Relaxed crystal structures

Dy3CrO6 (R-3), relaxed in r2SCAN+U:
{"group": "R-3", "cell": {"a": 9.342, "c": 10.637}, "sites": [["Dy", "18f", 0.0425, 0.2676, 0.2016], ["Cr", "3a", 0, 0, 0], ["Cr", "3b", 0, 0, 0.5], ["O", "18f", 0.0281, 0.1841, 0.8867], ["O", "18f", 0.0281, 0.2024, 0.4032]]}
